Relaxed crystal structures

Ni3AlO3N (Pm-3m), relaxed in r2SCAN:
{"group": "Pm-3m", "cell": {"a": 4.128}, "sites": [["Ni", "3c", 0, 0.5, 0.5], ["Al", "1a", 0, 0, 0], ["N", "1b", 0.5, 0.5, 0.5], ["O", "3d", 0.5, 0, 0]]}

Ni3ScO3N (Pm-3m), relaxed in r2SCAN:
{"group": "Pm-3m", "cell": {"a": 4.238}, "sites": [["Ni", "3c", 0, 0.5, 0.5], ["Sc", "1a", 0, 0, 0], ["N", "1b", 0.5, 0.5, 0.5], ["O", "3d", 0.5, 0, 0]]}
